Relaxed structures: amorphous SiO2/HfO2 with an oxide layer of 50% Li and 50% Pr

Each slab has the added oxide between SiO2 below and HfO2 above. Learned potentials melted, quenched and relaxed it. DFT then relaxed only its middle, for up to 12 steps.

A slab (Hf24Li4O104Pr4Si24), relaxed in r2SCAN:
160
Lattice="10.5 0 0 0 10.5 0 0 0 28" pbc="T T F"
O 6.88 1.986 5.077
O 9.453 3.037 5.067
O 0.9 5.006 5.17
O 8.8 5.603 5.291
O 7.811 8.13 5.312
O 8.746 0.333 5.45
O 3.539 5.602 5.468
O 6.226 5.941 5.57
O 4.389 0.881 5.729
Si 8.409 1.913 5.653
Si 9.922 4.499 5.687
O 1.839 7.519 5.681
O 4.967 3.49 5.776
Si 2.026 5.938 5.934
Si 7.684 6.596 5.913
Si 5.539 1.998 6
O 10.185 8.838 6
O 2.057 10.131 5.981
Si 4.941 5.082 6.087
Si 8.664 9.329 6.06
Si 1.22 8.806 6.424
Si 3.386 0.126 6.771
O 8.416 2.32 7.224
O 10.035 4.465 7.316
O 5.978 1.661 7.546
O 1.813 5.718 7.535
O 7.998 6.759 7.528
O 3.985 9.291 7.457
O 8.048 9.364 7.58
O 4.933 5.23 7.69
O 3.024 1.074 8.014
O 1.264 8.725 8.045
O 1.68 3.224 8.113
Si 0.859 4.606 8.23
O 5.887 7.891 8.239
Si 7.259 2.281 8.339
Si 7.469 8.053 8.38
Si 4.512 8.521 8.758
Si 2.701 2.327 8.933
O 6.702 3.723 8.857
Si 5.2 4.329 9.012
O 3.279 7.564 9.184
O 4.05 3.167 9.288
Si 1.847 8.278 9.485
O 7.591 1.382 9.59
O 0.533 4.841 9.753
O 8.057 8.37 9.875
O 10.085 10.253 10.011
O 1.868 1.7 10.209
O 5.187 5.337 10.261
O 4.883 9.177 10.253
O 2.015 9.668 10.323
O 1.054 7.245 10.46
Si 0.952 0.367 10.674
Si 8.939 9.386 10.845
Si 1.199 5.694 10.954
Si 7.998 1.66 11.139
O 9.396 2.465 11.159
O 2.735 5.267 11.189
O 8.096 0.09 11.629
Si 4.294 5.553 11.594
Li 3.379 0.659 11.74
Si 4.707 8.712 11.847
O 6.898 2.441 11.995
O 4.316 7.123 12.023
O 9.472 8.588 12.117
O 0.746 0.762 12.22
O 0.269 5.219 12.181
Hf 0.194 3.145 12.505
O 3.469 9.462 12.584
O 4.912 4.71 12.805
O 5.94 9.022 12.832
Li 9.913 6.94 12.885
O 4.327 1.632 13.064
O 2.065 3.039 13.075
Li 7.718 9.316 13.087
Li 2.702 7.865 13.519
Hf 6.009 2.964 13.673
Si 3.179 2.377 13.987
O 9.723 2.913 14.125
O 0.847 7.843 14.074
Pr 0.052 9.971 14.111
O 2.259 5.715 14.463
O 7.187 4.337 14.602
Pr 4.752 10.181 14.558
O 8.544 9.418 14.73
O 6.589 1.391 14.781
O 9.977 5.772 14.816
O 2.564 1.177 14.937
O 4.16 3.31 14.873
Si 0.949 6.469 14.953
Pr 4.429 5.64 15.157
O 3.53 8.164 15.328
Hf 8.923 4.163 15.472
O 6.067 6.777 16.464
Pr 7.729 8.368 16.533
O 0.885 3.019 16.613
O 1.14 6.91 16.558
O 0.9 9.991 16.613
O 6.054 10.033 16.615
Hf 7.145 1.387 16.772
O 6.026 3.009 16.785
O 8.742 2.683 16.936
Hf 2.045 1.428 16.96
Hf 2.496 8.536 16.979
O 3.443 10.337 17.236
O 9.426 5.092 17.41
O 8.592 0.06 17.544
O 4.112 5.126 17.53
O 3.321 2.326 18.062
O 9.296 8.041 18.146
Hf 10.312 3.279 18.201
Hf 4.951 3.389 18.297
Hf 0.076 6.508 18.292
Hf 5.337 6.531 18.293
O 3.925 8.061 18.27
Hf 10.22 9.891 18.332
Hf 5.086 9.899 18.376
O 6.13 1.227 18.714
O 0.729 1.296 18.672
O 1.227 8.33 18.784
O 6.408 8.367 18.805
O 1.029 4.791 18.873
O 6.339 4.871 18.913
O 5.126 3.068 20.462
O 10.375 3.063 20.454
O 5.126 6.568 20.461
O 10.374 6.566 20.454
O 5.127 10.07 20.462
O 10.376 10.068 20.458
O 2.406 3.069 20.649
O 7.655 3.07 20.656
O 2.405 6.567 20.654
O 7.655 6.571 20.661
O 2.406 10.067 20.653
O 7.656 10.072 20.656
Hf 1.291 1.317 20.935
Hf 6.54 1.321 20.945
Hf 1.293 4.816 20.936
Hf 6.543 4.82 20.946
Hf 1.293 8.317 20.938
Hf 6.544 8.322 20.944
Hf 3.877 3.067 22.045
Hf 9.131 3.067 22.043
Hf 3.879 6.566 22.046
Hf 9.133 6.568 22.046
Hf 3.879 10.067 22.045
Hf 9.13 10.07 22.045
O 5.176 1.317 22.422
O 10.428 1.318 22.414
O 5.177 4.819 22.42
O 10.429 4.816 22.411
O 5.177 8.317 22.417
O 10.429 8.313 22.414
O 2.734 1.32 22.461
O 7.985 1.321 22.47
O 2.734 4.817 22.466
O 7.987 4.819 22.472
O 2.734 8.318 22.468
O 7.987 8.324 22.471

A slab (Hf24Li4O104Pr4Si24), relaxed in r2SCAN:
160
Lattice="10.5 0 0 0 10.5 0 0 0 29" pbc="T T F"
O 8.882 0.385 5.317
O 0.942 1.291 5.411
O 3.593 0.827 5.545
O 0.524 9.231 5.54
O 6.196 0.616 5.63
O 0.556 6.672 5.772
Si 10.387 0.167 5.897
O 7.774 2.646 6.11
O 2.601 3.229 6.053
Si 7.65 1.052 6.163
Si 2.325 1.642 6.154
O 9.667 4.363 6.269
O 2.803 8.039 6.276
Si 1.197 8.036 6.393
Si 4.857 0.524 6.528
O 7.023 5.058 6.533
O 5.389 7.23 6.46
Si 0.125 5.529 6.838
Si 8.195 3.984 6.889
O 4.294 5.002 6.864
Si 5.708 5.776 7.121
Si 4.173 8.086 7.137
O 4.696 9.592 7.229
Si 2.924 4.26 7.268
O 10.269 0.291 7.508
O 1.544 5.079 7.498
O 7.701 0.554 7.715
O 2.305 1.253 7.757
O 4.858 1.587 7.786
O 9.619 6.216 7.932
O 0.794 8.129 7.99
O 8.791 8.791 8.412
Si 8.999 10.402 8.418
O 8.339 3.732 8.486
O 3.883 7.493 8.631
Si 3.509 1.893 8.663
O 3.242 3.494 8.673
O 5.988 5.991 8.709
Si 9.894 7.629 8.668
Si 4.916 6.791 9.634
O 9.204 0.303 9.95
Si 8.283 3.556 10.117
O 3.533 1.473 10.204
O 9.951 7.314 10.23
O 7.563 2.145 10.52
O 4.245 5.621 10.459
O 9.896 3.493 10.572
O 5.8 7.805 10.552
Li 7.342 6.435 10.688
O 1.699 4.948 10.892
O 7.517 4.633 11.015
O 4.071 9.65 10.999
Si 8.114 0.736 11.119
O 6.832 10.194 11.173
Li 0.225 1.636 11.418
Si 5.561 9.196 11.433
Si 3.275 0.509 11.505
Si 0.39 4.323 11.603
Si 3.155 5.225 11.578
Si 9.732 7.195 11.835
O 1.712 0.499 11.881
Li 5.701 4.23 11.998
O 8.126 7.348 12.127
O 9.982 5.577 12.165
O 3.748 3.936 12.308
O 9.068 0.905 12.39
O 3.09 6.579 12.488
O 0.085 8.238 12.64
O 0.755 3.263 12.753
O 4.096 0.867 12.895
O 5.507 8.84 13.027
O 6.234 5.287 13.575
Pr 8.286 4.378 13.702
Pr 0.192 10.16 13.782
Hf 7.269 7.969 13.871
O 7.034 2.481 13.961
Pr 2.758 2.694 13.99
Si 2.679 6.577 14.06
O 1.139 6.198 14.164
O 8.169 9.663 14.245
Hf 4.031 9.858 14.531
O 2.328 0.334 14.727
O 3.009 8.04 14.749
O 3.467 5.381 14.794
O 8.586 6.753 14.836
Hf 7.564 0.975 14.962
O 9.54 1.716 15.295
O 6.049 7.305 15.334
O 5.718 0.037 15.436
Hf 5.372 5.139 15.356
O 9.986 4.411 15.451
Hf 10.41 6.529 15.645
O 0.41 8.575 15.75
O 4.651 3.316 16
O 1.422 2.766 16.112
Si 10.312 2.946 16.078
O 7.234 4.848 16.372
O 3.752 9.656 16.655
Hf 2.069 8.518 16.823
O 1.707 6.509 16.886
Hf 7.284 6.93 16.929
O 7.133 1.351 16.964
O 8.195 8.708 16.987
Li 6.454 3.2 17.121
O 5.078 5.947 17.312
O 9.37 6.439 17.461
O 9.643 2.997 17.592
Hf 5.532 10.368 17.556
Pr 3.136 3.073 17.665
O 5.79 8.294 17.971
O 9.979 0.167 18.274
Si 4.767 7.09 18.349
O 4.312 1.227 18.416
Hf 8.504 1.443 18.476
Hf 9.352 8.857 18.531
Hf 8.862 4.79 18.586
O 3.331 7.836 18.577
O 0.794 8.253 18.576
O 3.117 5.011 18.895
Hf 1.54 6.32 18.931
O 7.464 3.219 18.963
O 7.397 6.334 18.966
O 7.31 10.297 18.958
O 0.233 4.937 19.202
O 5.012 6.65 19.959
O 5.057 3.119 20.089
O 5.066 10.044 20.089
O 8.56 8.419 20.477
O 8.475 1.405 20.57
O 8.466 4.84 20.624
Hf 4.104 1.33 20.679
O 2.686 3.027 20.694
Hf 4.024 4.739 20.702
O 2.553 6.696 20.733
Hf 3.965 8.464 20.743
O 2.682 10.099 20.726
Hf 6.968 3.107 20.96
Hf 6.968 6.611 20.96
Hf 6.968 10.108 20.963
O 6.078 1.358 21.585
O 0.053 3.098 21.617
O 6.079 4.858 21.578
O 0.052 6.604 21.619
O 6.077 8.358 21.587
O 0.052 10.102 21.628
Hf 9.49 1.356 22.333
Hf 9.492 4.856 22.32
Hf 9.49 8.356 22.329
O 3.13 1.354 22.506
O 3.132 4.858 22.505
O 3.134 8.356 22.517
Hf 1.804 3.103 22.553
Hf 1.805 6.605 22.555
Hf 1.805 10.102 22.559
O 8.276 3.106 22.68
O 8.274 6.6 22.675
O 8.273 10.102 22.686
O 0.764 1.356 23.402
O 0.765 4.851 23.393
O 0.763 8.351 23.4

A slab (Hf24Li4O104Pr4Si24), relaxed in r2SCAN:
160
Lattice="10.5 0 0 0 10.5 0 0 0 29" pbc="T T F"
O 8.595 2.858 5.457
O 0.786 3.398 5.633
O 10.207 0.818 5.721
O 5.875 2.416 5.778
O 2.65 5.409 5.795
O 3.262 2.797 5.931
O 3.583 8.041 6.005
O 1.741 9.798 5.997
Si 10.053 2.413 6.059
O 4.184 0.282 6.217
Si 2.167 3.931 6.336
Si 7.246 3.088 6.358
O 9.866 8.601 6.415
Si 4.482 1.883 6.462
Si 0.245 10.005 6.531
O 7.181 4.684 6.64
O 5.073 6.066 6.569
Si 3.532 6.531 6.609
O 7.477 7.368 6.607
Si 3.209 9.513 6.592
Si 6.567 6.095 7.143
Si 8.673 8.107 7.439
O 10.048 2.59 7.669
O 7.49 2.323 7.767
O 2.063 4.099 7.971
O 4.572 2.184 8.051
O 2.935 6.519 8.13
O 0.291 10.341 8.121
O 3.147 9.309 8.195
O 8.343 9.506 8.234
Si 8.811 2.454 8.689
O 8.938 7.068 8.708
O 6.499 6.269 8.764
Si 2.335 5.307 9.041
Si 9.527 10.202 9.131
Si 5.287 1.723 9.454
O 9.112 1.153 9.617
O 6.354 0.588 9.728
O 0.912 5.663 9.746
Si 3.401 9.853 9.742
O 8.54 3.523 9.838
Si 7.708 6.663 9.765
O 3.884 0.917 9.973
O 5.892 3.103 10.185
O 3.33 4.829 10.222
O 9.927 9.283 10.371
O 1.908 10.111 10.379
O 4.255 8.834 10.671
Li 2.21 1.507 10.79
Si 7.238 3.825 10.793
O 7.428 5.424 10.754
O 7.757 7.772 10.986
O 1.364 7.728 11.197
Si 0.834 9.222 11.165
Si 0.784 6.225 11.268
O 9.785 6.301 11.818
Si 3.332 5.126 11.852
Pr 6.435 0.023 11.984
O 4.171 6.488 12.061
O 1.75 5.369 12.23
Si 4.254 8.118 12.236
Si 8.488 7.134 12.339
O 7.385 3.564 12.378
O 2.316 1.636 12.54
O 0.442 9.892 12.576
O 3.88 3.861 12.653
O 4.959 1.425 12.817
O 5.697 8.49 12.869
O 8.434 0.522 13.08
O 3.072 8.764 13.064
Si 3.647 2.301 13.15
O 7.663 6.164 13.319
O 8.925 8.391 13.285
Si 9.52 9.923 13.442
Si 7.575 4.528 13.725
Li 6.331 7.43 14.381
Pr 2.138 10.345 14.411
O 8.892 4.058 14.493
O 6.216 4.54 14.579
O 3.319 2.177 14.759
O 10.125 10.234 14.884
Pr 9.075 1.921 15.517
Li 10.268 8.107 15.513
O 3.598 5.873 15.624
Li 10.103 4.722 15.801
O 1.578 8.614 15.917
O 7.012 2.216 16.206
Hf 5.387 5.253 16.201
O 0.262 6.32 16.328
O 6.209 7.038 16.259
O 1.722 0.682 16.603
Hf 2.643 2.437 16.618
O 0.856 3.398 16.596
Hf 2.233 6.869 16.645
O 4.257 3.659 17.137
O 9.389 8.613 17.14
O 9.715 0.967 17.504
O 4.269 1.096 17.508
O 9.227 4.59 17.669
O 3.786 7.839 17.661
Hf 0.469 9.829 17.681
Hf 6.03 2.175 17.851
Hf 9.74 6.862 18.005
O 6.119 4.601 18.198
Pr 6.226 8.306 18.246
O 2.297 5.307 18.346
O 6.95 0.263 18.419
O 1.125 7.744 18.43
Hf 0.613 3.989 18.568
O 2.285 2.659 18.785
O 7.822 6.678 18.789
Hf 4.013 4.482 19.092
O 2.037 9.987 19.08
Hf 8.685 0.964 19.209
O 7.503 2.693 19.194
Hf 8.008 4.666 19.244
Hf 3.393 0.922 19.265
Hf 2.935 8.161 19.37
O 10.191 5.695 19.65
O 9.933 9.887 19.589
O 4.755 2.607 19.701
O 10.059 2.712 19.694
O 4.574 6.321 19.708
O 4.521 9.595 19.68
O 3.482 0.932 21.331
O 8.732 0.938 21.325
O 3.478 4.436 21.329
O 8.727 4.438 21.326
O 3.48 7.936 21.332
O 8.73 7.929 21.329
O 0.757 0.931 21.527
O 6.009 0.932 21.518
O 0.755 4.432 21.532
O 6.005 4.432 21.519
O 0.757 7.926 21.53
O 6.007 7.933 21.52
Hf 4.891 2.681 21.81
Hf 10.143 2.681 21.813
Hf 4.891 6.182 21.809
Hf 10.141 6.179 21.819
Hf 4.891 9.683 21.813
Hf 10.144 9.679 21.812
Hf 2.228 0.93 22.917
Hf 7.478 0.932 22.909
Hf 2.229 4.43 22.918
Hf 7.475 4.431 22.91
Hf 2.229 7.928 22.919
Hf 7.476 7.931 22.911
O 1.08 2.68 23.343
O 3.522 2.681 23.283
O 6.328 2.682 23.336
O 8.77 2.684 23.282
O 1.082 6.179 23.349
O 3.525 6.182 23.285
O 6.329 6.182 23.334
O 8.77 6.181 23.29
O 1.08 9.678 23.342
O 3.522 9.684 23.288
O 6.33 9.682 23.337
O 8.77 9.685 23.279

A slab (Hf24Li4O104Pr4Si24), relaxed in r2SCAN:
160
Lattice="10.5 0 0 0 10.5 0 0 0 28" pbc="T T F"
O 8.186 3.61 5.146
O 2.804 2.815 5.164
O 5.684 2.677 5.312
O 4.209 0.537 5.375
O 9.304 6.249 5.402
O 7.726 0.898 5.529
O 0.268 4.088 5.485
O 0.856 7.983 5.587
Si 4.201 2.12 5.737
Si 7.235 2.443 5.82
Si 9.264 4.665 5.819
O 8.827 8.846 5.828
O 6.186 9.282 5.808
O 3.549 8.567 5.895
Si 1.425 3.113 6.056
Si 9.853 7.605 6.138
Si 4.667 9.713 6.196
Si 7.643 9.903 6.221
O 0.707 1.694 6.45
Si 2.077 8.446 6.571
O 1.689 9.894 7.175
O 4.124 2.274 7.343
O 7.365 2.613 7.442
O 1.978 3.761 7.441
O 8.797 4.752 7.373
Si 0.971 0.713 7.733
O 2.145 7.383 7.803
O 10.065 7.369 7.765
O 4.688 10.034 7.785
O 7.71 10.076 7.832
Si 2.926 2.761 8.31
Si 7.881 3.848 8.36
O 10.11 0.345 8.495
O 1.993 1.491 8.74
Li 3.864 6.8 8.838
Si 0.854 7.152 8.768
O 6.578 4.662 8.853
Si 8.69 10.402 9.089
Si 4.681 9.636 9.39
O 3.44 3.489 9.631
O 6.758 7.107 9.566
O 8.678 3.453 9.685
O 1.053 5.867 9.722
O 0.704 8.424 9.729
O 3.915 8.297 9.768
O 8.668 8.973 9.846
Si 6.373 5.639 10.141
O 6.176 9.573 10.062
O 3.969 0.36 10.18
O 8.402 1.008 10.214
O 4.697 5.64 10.274
Si 7.251 8.415 10.373
Si 3.87 4.378 10.888
Si 8.552 2.445 10.97
Si 0.866 8.764 11.287
O 1.585 10.193 11.315
Si 1.291 5.892 11.356
O 7.001 5.309 11.527
Si 3.145 0.142 11.554
Li 3.727 7.971 11.623
O 2.606 5.02 11.673
O 9.945 2.78 11.803
O 1.711 7.423 11.819
O 7.525 8.003 11.934
O 2.881 1.675 12.073
O 7.412 2.517 12.068
O 4.657 3.614 12.051
O 0.059 5.322 12.166
O 10.072 8.87 12.182
Li 1.062 1.927 12.407
O 3.699 9.574 12.62
O 5.229 1.103 12.948
Si 4.176 2.3 12.904
Si 8.641 8.763 12.941
Si 10.166 3.935 13.03
O 8.014 10.202 13.069
Pr 7.344 6.029 13.694
Hf 7.376 1.369 13.751
O 0.919 3.326 13.812
O 8.913 4.425 13.89
O 8.814 7.844 14.218
O 3.65 2.583 14.37
Hf 4.244 10.385 14.614
O 8.989 1.79 14.689
O 5.203 8.717 14.944
Pr 3.457 4.767 15.116
O 5.778 5.164 15.074
O 2.246 10.293 15.079
O 6.044 1.054 15.252
Li 8.585 3.428 15.461
Pr 0.724 1.718 15.818
Pr 0.664 8.477 16.048
O 1.958 6.379 16.302
O 2.03 3.644 16.568
O 10.043 10.345 16.708
O 7.137 3.324 16.759
O 9.868 3.516 16.782
O 9.837 6.59 16.758
O 4.49 6.651 16.812
O 4.413 10.417 16.789
O 4.612 3.379 16.914
Hf 5.657 8.532 16.897
O 7.027 7.034 17.112
Hf 5.93 1.605 17.183
Hf 0.636 5.058 17.202
Hf 5.965 5.085 17.207
O 7.043 9.894 17.352
O 2.122 1.462 17.999
O 2.11 8.626 17.961
Hf 3.158 3.251 18.32
Hf 8.562 3.266 18.347
Hf 8.626 6.729 18.333
Hf 3.171 6.808 18.286
Hf 8.794 10.443 18.279
Hf 3.162 10.332 18.371
O 7.405 1.571 18.514
O 7.424 5.026 18.598
O 2.063 5.096 18.659
O 4.601 8.537 18.736
O 4.57 1.57 18.811
O 9.859 1.634 18.846
O 4.611 5.092 18.812
O 9.491 8.552 18.782
O 9.896 5.085 18.857
O 3.406 3.321 20.457
O 8.657 3.329 20.461
O 3.411 6.827 20.456
O 8.659 6.825 20.462
O 3.409 10.332 20.461
O 8.66 10.325 20.461
O 0.684 3.326 20.657
O 5.935 3.324 20.654
O 0.687 6.824 20.651
O 5.937 6.827 20.658
O 0.686 10.325 20.659
O 5.939 10.326 20.652
Hf 4.82 1.574 20.945
Hf 10.072 1.575 20.945
Hf 4.824 5.075 20.941
Hf 10.071 5.075 20.945
Hf 4.825 8.577 20.942
Hf 10.073 8.574 20.945
Hf 2.158 3.324 22.044
Hf 7.405 3.324 22.045
Hf 2.159 6.824 22.04
Hf 7.409 6.825 22.048
Hf 2.159 10.325 22.046
Hf 7.408 10.325 22.045
O 3.451 1.577 22.42
O 8.7 1.578 22.416
O 3.453 5.074 22.411
O 8.702 5.077 22.42
O 3.453 8.577 22.412
O 8.703 8.575 22.418
O 1.01 1.576 22.472
O 6.259 1.575 22.471
O 1.012 5.078 22.47
O 6.261 5.075 22.469
O 1.012 8.572 22.471
O 6.261 8.579 22.473

A slab (Hf24Li4O104Pr4Si24), relaxed in r2SCAN:
160
Lattice="10.5 0 0 0 10.5 0 0 0 28" pbc="T T F"
O 7.322 1.73 5.04
O 6.641 9.567 5.12
O 9.236 10.458 5.149
O 7.495 7.1 5.306
O 0.609 8.67 5.265
O 7.77 4.581 5.358
O 1.306 0.767 5.508
Si 7.697 0.242 5.592
O 10.034 6.24 5.571
O 4.83 7.526 5.707
O 2.22 6.694 5.765
Si 0.179 10.134 5.803
Si 7.357 3.101 5.946
Si 8.454 5.959 5.948
Si 6.352 8.117 5.852
O 3.028 2.708 5.979
O 4.219 4.967 6.068
Si 0.727 7.261 6.065
Si 3.73 6.478 6.332
O 5.844 3.1 6.564
Si 1.938 1.7 6.68
Si 4.263 3.494 6.735
O 8.655 2.882 6.875
O 7.672 0.173 7.226
O 6.643 8.289 7.434
O 0.143 10.117 7.433
O 0.671 2.4 7.481
O 8.443 6.073 7.581
O 0.541 7.594 7.666
O 2.887 0.908 7.767
O 3.634 6.554 7.929
Si 9.725 2.888 8.062
Si 7.491 9.409 8.235
O 3.903 3.24 8.327
Si 0.024 8.908 8.514
O 10.012 4.357 8.697
O 8.921 8.839 8.741
Si 8.75 5.358 8.979
Si 3.081 2.06 9.085
O 8.96 2.111 9.29
Li 1.146 5.412 9.402
O 7.567 4.36 9.519
Si 3.897 6.801 9.527
O 6.676 9.833 9.515
O 4.475 8.367 9.629
O 1.789 2.692 9.908
O 0.897 9.023 9.874
O 9.423 6.396 9.993
O 2.328 6.859 10.086
O 3.937 1.3 10.208
O 6.408 1.987 10.246
Si 7.78 2.836 10.184
O 4.761 5.757 10.307
Li 3.34 9.917 10.361
Si 5.795 8.89 10.469
Si 1.62 8.023 11.038
Si 5.264 1.334 11.239
O 0.512 4.717 11.17
Si 1.273 3.267 11.415
O 6.458 7.813 11.374
O 5.174 10.131 11.402
Si 9.968 5.996 11.523
O 8.265 3.166 11.673
O 2.739 8.865 11.808
O 0.471 7.243 11.878
O 0.191 2.27 12.118
O 2.634 3.484 12.215
Pr 6.205 5.672 12.243
O 8.689 5.701 12.367
O 8.452 0.831 12.665
O 5.212 1.886 12.686
Si 9.148 2.299 12.76
Hf 4.57 9.078 13.251
O 4.716 7.168 13.631
O 6.527 9.522 13.71
Si 3.026 3.87 13.795
O 4.591 4.402 13.92
Si 7.82 0.001 13.963
O 9.117 2.973 14.211
Li 8.787 4.965 14.153
O 2.105 5.137 14.15
O 6.952 5.88 14.503
O 9.058 9.665 14.531
O 3.727 10.178 14.517
O 1.317 8.525 14.607
O 2.788 2.522 14.653
O 9.855 6.309 14.794
O 7.278 1.13 14.995
Hf 1.219 6.666 15.045
Pr 1.25 0.157 15.164
Pr 4.976 1.799 15.201
Hf 5.151 6.041 15.338
Pr 8.224 7.712 15.396
O 3.52 7.124 16.146
Hf 8.404 2.402 16.24
O 9.843 0.854 16.606
O 6.616 3.268 16.568
O 4.568 4.704 16.739
O 6.119 7.379 16.756
O 4.998 0.071 16.899
O 1.082 6.249 16.982
O 9.57 3.806 17.056
O 2.148 10.003 17.082
Hf 3.694 8.922 17.305
O 8.865 7.346 17.634
Li 8.845 5.438 17.71
Hf 3.091 5.72 17.739
O 7.68 1.448 18.006
O 2.202 3.979 18.013
Hf 9.311 0.302 18.425
Hf 5.842 4.023 18.375
O 2.526 7.606 18.508
Hf 6.025 0.358 18.584
Hf 0.391 3.754 18.567
O 7.218 5.445 18.598
Hf 0.473 7.389 18.593
Hf 6.978 7.466 18.585
O 7.601 9.473 18.593
O 5.137 2.171 19.01
O 4.953 9.032 18.991
O 10.147 1.991 19.143
O 4.566 5.514 19.102
O 10.222 5.57 19.142
O 10.25 9.15 19.09
O 0.885 0.33 20.743
O 6.134 0.33 20.732
O 0.884 3.828 20.739
O 6.132 3.833 20.733
O 0.886 7.334 20.738
O 6.134 7.329 20.73
O 3.607 0.334 20.925
O 8.86 0.331 20.933
O 3.603 3.831 20.924
O 8.858 3.832 20.932
O 3.608 7.331 20.932
O 8.856 7.334 20.927
Hf 4.723 2.083 21.212
Hf 9.975 2.082 21.224
Hf 4.72 5.58 21.214
Hf 9.971 5.584 21.218
Hf 4.723 9.083 21.212
Hf 9.975 9.081 21.223
Hf 2.141 0.33 22.324
Hf 7.387 0.329 22.318
Hf 2.137 3.829 22.322
Hf 7.384 3.831 22.319
Hf 2.137 7.331 22.323
Hf 7.384 7.33 22.317
O 0.842 2.082 22.7
O 3.286 2.081 22.741
O 6.091 2.084 22.686
O 8.532 2.081 22.745
O 0.839 5.585 22.69
O 3.281 5.577 22.743
O 6.087 5.582 22.689
O 8.529 5.584 22.742
O 0.845 9.08 22.698
O 3.287 9.084 22.741
O 6.091 9.082 22.686
O 8.533 9.079 22.745

A slab (Hf24Li4O104Pr4Si24), relaxed in r2SCAN:
160
Lattice="10.5 0 0 0 10.5 0 0 0 28" pbc="T T F"
O 2.17 0.05 5.109
O 4.675 0.869 5.134
O 9.89 1.242 5.069
O 7.197 1.579 5.311
O 4.207 8.718 5.471
O 5.341 3.475 5.59
Si 3.661 10.243 5.739
Si 0.76 0.581 5.762
O 4.379 6.017 5.848
Si 5.706 1.906 5.854
O 2.787 3.875 5.951
Si 8.631 1.666 6.062
Si 4.265 4.461 6.303
Si 4.683 7.5 6.461
O 0.191 9.733 6.468
O 0.354 4.46 6.619
O 1.183 1.843 6.687
O 8.65 3.185 6.651
O 6.298 7.531 6.723
Si 1.56 3.396 6.898
O 8.454 5.859 7.026
O 8.646 0.603 7.304
Si 9.352 4.511 7.255
O 3.704 10.429 7.364
O 5.608 1.663 7.471
Si 7.62 7.162 7.61
O 8.622 8.437 7.607
Si 9.533 9.768 7.611
O 3.813 7.754 7.817
O 4.452 4.374 7.928
Si 4.726 0.668 8.394
O 2.054 3.38 8.444
O 5.731 9.869 8.771
O 9.582 4.357 8.851
O 10.367 9.979 8.982
Si 3.28 4.32 9.109
O 7.097 7.306 9.159
O 2.869 5.908 9.429
Si 3.498 7.42 9.356
O 3.772 0.863 9.67
Si 6.082 8.631 9.761
O 2.569 8.703 9.818
O 10.363 2.108 9.911
Li 0.718 8.385 9.882
Si 0.034 0.549 10.234
O 4.863 7.619 10.17
Si 9.857 3.614 10.281
O 3.822 3.615 10.433
Si 3.002 10.186 10.584
O 1.497 0.267 10.822
O 10.377 7.077 10.773
O 6.874 9.128 11.012
O 0.453 4.499 11.092
O 8.502 3.455 11.171
O 9.359 10.479 11.157
O 6.058 2.565 11.471
Pr 8.157 7.382 11.571
Si 4.604 3.289 11.847
Si 0.495 5.999 11.821
O 3.889 9.877 11.826
Si 7.475 2.776 12.263
O 4.975 4.78 12.446
O 1.8 6.417 12.628
Si 8.996 0.044 12.74
O 7.999 1.344 12.878
O 3.857 2.404 12.944
O 9.745 5.976 12.952
O 8.434 9.122 13.227
O 6.822 6.511 13.267
O 10.468 0.264 13.405
O 7.105 3.802 13.484
Si 6.075 5.117 13.617
Li 0.493 2.251 13.845
Pr 4.555 0.13 13.9
O 9.762 3.477 13.961
Si 9.753 5.003 14.323
O 2.381 9.731 14.376
Si 0.887 10.296 14.727
Li 4.318 3.279 14.767
Pr 2.114 7.268 14.772
O 5.325 5.101 15.05
Pr 7.938 7.728 15.125
O 8.474 5.446 15.197
O 0.551 5.519 15.207
O 5.352 1.762 15.268
O 0.208 8.896 15.316
O 5.849 9.027 15.274
O 0.859 1.292 15.379
Li 8.01 3.554 15.398
O 3.981 7.065 16.864
O 4.075 3.569 17.023
O 6.67 3.588 16.976
O 6.597 6.95 16.987
O 9.421 0.013 17.112
O 9.394 3.438 17.051
O 1.375 3.544 17.087
O 1.374 7.07 17.07
O 9.308 7.193 17.108
Hf 5.303 8.65 17.148
O 4.365 0.01 17.163
Hf 5.325 1.938 17.191
Hf 5.459 5.23 17.219
O 1.491 10.382 17.229
Hf 0.328 1.753 17.321
Hf 0.224 5.229 17.314
Hf 0.238 8.79 17.52
O 6.969 8.982 18.312
O 6.97 1.578 18.376
Hf 8.061 3.499 18.537
Hf 2.777 3.537 18.61
Hf 2.804 7.016 18.623
Hf 7.997 7.006 18.6
Hf 2.903 10.493 18.642
Hf 8.215 0.049 18.67
O 1.716 1.759 18.819
O 1.645 5.296 18.827
O 6.911 5.257 18.777
O 4.205 1.83 19.044
O 4.217 5.322 18.972
O 9.419 5.29 18.971
O 1.689 8.71 18.993
O 4.227 8.686 19.035
O 9.469 1.79 19.077
O 9.424 8.768 19.13
O 3.057 0.028 20.73
O 8.307 0.025 20.724
O 3.066 3.521 20.729
O 8.317 3.515 20.725
O 3.059 7.03 20.733
O 8.311 7.025 20.726
O 0.335 0.026 20.924
O 5.585 0.024 20.926
O 0.344 3.522 20.917
O 5.594 3.523 20.917
O 0.337 7.024 20.924
O 5.586 7.026 20.927
Hf 4.472 1.775 21.212
Hf 9.722 1.774 21.209
Hf 4.477 5.272 21.214
Hf 9.728 5.27 21.208
Hf 4.47 8.776 21.218
Hf 9.722 8.775 21.21
Hf 1.806 0.026 22.314
Hf 7.058 0.023 22.31
Hf 1.81 3.522 22.312
Hf 7.061 3.52 22.308
Hf 1.808 7.025 22.315
Hf 7.06 7.023 22.311
O 0.658 1.778 22.739
O 3.101 1.775 22.687
O 5.91 1.776 22.738
O 8.351 1.769 22.683
O 0.664 5.272 22.738
O 3.104 5.274 22.683
O 5.916 5.271 22.738
O 8.355 5.269 22.677
O 0.658 8.775 22.737
O 3.099 8.78 22.69
O 5.911 8.774 22.741
O 8.351 8.775 22.681
